Relaxed structures from a DFT study of these cases:
- butanoic acid adsorbed on amorphous HfO2 with 6.7 OH per nm²
- the reaction nPrCOOH → C4H7O2* + H* (by O-H scission; nPrCOOH = butanoic acid) on amorphous HfO2 with 6.7 OH per nm²
- the reaction OH* + nPrCOOH → C4H7O2* + H2O (nPrCOOH = butanoic acid) on amorphous HfO2 with 6.7 OH per nm²

They can include metastable forms and reference structures, such as a clean host or a free molecule. Learned potentials proposed many of the starting structures, and made any amorphous part.

A slab (C4H20Hf28O64), relaxed in r2SCAN+rVV10 with the first 49 atoms held:
116
Lattice="11.0452 0 0 -0.3012 10.8186 0 0 0 32.5" pbc="T T F"
H 3.936 6.808 6
O 4.146 7.474 6.655
H 0.503 1.544 7.021
H 2.618 3.776 7.006
O 1.034 0.885 7.479
O 1.971 3.436 7.627
H 6.892 8.544 7.691
O 1.544 9.102 7.87
O 9.528 8.735 8.066
Hf 3.057 7.979 8.209
H 4.377 10.627 8.22
O 2.018 6.307 8.3
O 4.565 9.685 8.312
O 6.901 8.256 8.61
Hf -0.088 9.996 8.558
O 10.165 4.413 8.75
Hf 2.333 1.742 8.914
O 4.261 1.958 8.916
Hf 1.026 4.792 8.981
H 6.879 6.044 8.958
O 9.872 0.572 9.287
O 6.962 5.309 9.578
O 7.57 2.533 9.751
Hf 8.725 8.243 9.782
O 1.72 0.124 9.932
Hf 5.617 9.168 10.042
O 1.548 3.061 10.13
Hf 8.717 4.309 10.109
O 3.958 7.954 10.117
Hf 5.618 2.347 10.356
O 9.403 6.454 10.39
O 10.53 9.066 10.431
O 5.564 0.263 10.567
Hf 8.797 1.012 10.78
O 7.66 9.826 10.836
O 0.983 5.385 10.872
O 5.046 4.194 10.951
O 6.887 7.56 10.973
O 9.74 2.813 11.216
Hf 6.206 5.764 11.69
O 1.466 8.172 11.661
Hf 0.732 10.249 11.7
Hf -0.152 6.857 11.828
Hf 0.517 3.438 11.92
O 7.726 4.499 11.956
O 4.279 2.08 12.061
O 6.846 1.814 12.203
Hf 3.387 7.977 12.179
O 5.192 9.052 12.168
O 9.972 0.166 12.259
O 0.987 1.485 12.343
O 4.169 6.116 12.327
Hf 5.176 0.303 12.63
O 10.305 5.045 12.614
O 2.798 10.173 12.554
Hf 4.007 3.997 12.728
O 9.417 8.104 12.782
Hf 7.387 8.68 12.757
O 2.08 3.867 13.169
O 6.788 6.862 13.477
O 6.688 10.452 13.495
Hf 7.489 3.145 13.616
O 5.756 4.246 13.554
O 0.459 9.913 13.736
O 0.398 6.886 13.928
Hf 10.797 1.071 13.994
O 8.863 1.727 14.23
O 3.011 8.106 14.247
O -0.076 3.162 14.258
O 4.42 0.193 14.517
Hf 10.186 5.17 14.604
H 5.72 4.964 14.737
Hf 10.147 8.606 14.744
O 8.27 4.668 14.82
O 7.982 8.799 14.839
Hf 2.257 10.093 14.75
O 3.161 5.193 15.019
Hf 7.922 0.148 15.134
O 1.586 1.239 15.077
O 6.571 1.899 15.095
Hf 1.841 3.342 15.172
O 3.908 2.889 15.337
Hf 1.906 6.822 15.38
O 9.644 10.546 15.407
Hf 7.342 6.771 15.479
O 9.429 6.869 15.596
O 5.778 5.379 15.681
O 0.721 5.075 15.851
O 1.004 8.62 15.887
Hf 4.957 1.304 16.09
O 6.028 8.073 16.378
Hf 4.221 4.63 16.697
H 5.218 7.669 16.707
H 6.053 9.702 16.719
O 3.133 10.659 16.704
O 6.226 10.694 16.668
O 3.117 6.46 17.172
O 2.352 3.644 17.263
H 2.525 10.711 17.446
H 7.898 3.331 17.491
O 5.03 2.796 17.602
H 1.677 4.248 17.591
O 7.517 6.036 17.559
H 3.177 6.948 17.996
H 9.403 3.746 18.293
O 5.495 5.374 18.309
H 5.603 2.903 18.364
C 8.48 3.172 18.403
C 6.756 5.56 18.431
H 8.741 2.113 18.459
C 7.723 3.601 19.657
C 7.405 5.106 19.716
H 6.792 3.029 19.763
H 8.333 5.666 19.839
H 8.306 3.35 20.547
H 6.742 5.311 20.557

A slab (C4H22Hf28O65), relaxed in r2SCAN+rVV10 with the first 49 atoms held:
119
Lattice="11.0452 0 0 -0.3012 10.8186 0 0 0 32.5" pbc="T T F"
H 3.936 6.808 6
O 4.146 7.474 6.655
H 0.503 1.544 7.021
H 2.618 3.776 7.006
O 1.034 0.885 7.479
O 1.971 3.436 7.627
H 6.892 8.544 7.691
O 1.544 9.102 7.87
O 9.528 8.735 8.066
Hf 3.057 7.979 8.209
H 4.377 10.627 8.22
O 2.018 6.307 8.3
O 4.565 9.685 8.312
O 6.901 8.256 8.61
Hf -0.088 9.996 8.558
O 10.165 4.413 8.75
Hf 2.333 1.742 8.914
O 4.261 1.958 8.916
Hf 1.026 4.792 8.981
H 6.879 6.044 8.958
O 9.872 0.572 9.287
O 6.962 5.309 9.578
O 7.57 2.533 9.751
Hf 8.725 8.243 9.782
O 1.72 0.124 9.932
Hf 5.617 9.168 10.042
O 1.548 3.061 10.13
Hf 8.717 4.309 10.109
O 3.958 7.954 10.117
Hf 5.618 2.347 10.356
O 9.403 6.454 10.39
O 10.53 9.066 10.431
O 5.564 0.263 10.567
Hf 8.797 1.012 10.78
O 7.66 9.826 10.836
O 0.983 5.385 10.872
O 5.046 4.194 10.951
O 6.887 7.56 10.973
O 9.74 2.813 11.216
Hf 6.206 5.764 11.69
O 1.466 8.172 11.661
Hf 0.732 10.249 11.7
Hf -0.152 6.857 11.828
Hf 0.517 3.438 11.92
O 7.726 4.499 11.956
O 4.279 2.08 12.061
O 6.846 1.814 12.203
Hf 3.387 7.977 12.179
O 5.192 9.052 12.168
O 9.951 0.152 12.257
O 0.973 1.478 12.327
O 4.176 6.113 12.334
O 2.776 10.165 12.541
Hf 5.189 0.307 12.646
O 10.296 5.038 12.592
Hf 4.028 3.994 12.781
O 9.404 8.085 12.798
Hf 7.384 8.725 12.76
O 2.082 3.877 13.163
O 6.741 6.907 13.48
O 6.687 10.462 13.545
Hf 7.477 3.113 13.615
O 5.784 4.26 13.606
O 0.426 9.898 13.723
O 0.383 6.866 13.926
Hf 10.776 1.062 13.953
O 8.853 1.7 14.246
O -0.086 3.148 14.214
O 3.005 8.104 14.244
O 4.387 0.156 14.501
Hf 10.224 5.145 14.574
Hf 2.234 10.08 14.739
O 8.288 4.681 14.819
Hf 10.16 8.575 14.754
H 5.815 4.864 14.913
O 7.981 8.791 14.861
O 1.553 1.216 15.04
O 6.516 1.858 15.048
O 3.201 5.211 15.013
Hf 7.915 0.16 15.25
O 3.878 2.855 15.233
Hf 1.852 3.305 15.154
Hf 7.418 6.701 15.376
Hf 1.927 6.797 15.378
O 9.682 10.528 15.469
O 9.458 6.823 15.632
O 0.738 5.025 15.829
O 5.897 5.303 15.841
O 0.976 8.611 15.865
Hf 4.897 1.315 16.061
O 6.067 10.598 16.617
H 10.489 0.554 16.68
O 3.056 10.702 16.689
Hf 4.194 4.675 16.781
H 5.957 9.655 16.845
O 6.595 7.663 16.927
O 8.433 1.516 17.082
O 2.401 3.537 17.233
O 2.96 6.459 17.164
O 10.651 1.348 17.31
H 2.432 10.79 17.415
C 9.509 1.961 17.491
H 7.782 4.059 17.451
H 6.033 7.148 17.526
O 5.119 2.828 17.555
H 10.309 3.886 17.59
H 1.739 4.067 17.69
H 5.963 2.908 18.009
H 3.155 6.901 17.994
C 9.626 3.275 18.198
H 9.174 5.999 18.247
C 8.315 4.016 18.407
O 4.889 5.527 18.487
C 8.555 5.423 18.941
H 10.16 3.11 19.14
H 7.692 3.446 19.107
H 5.45 5.052 19.103
H 7.621 5.97 19.071
H 9.072 5.398 19.904
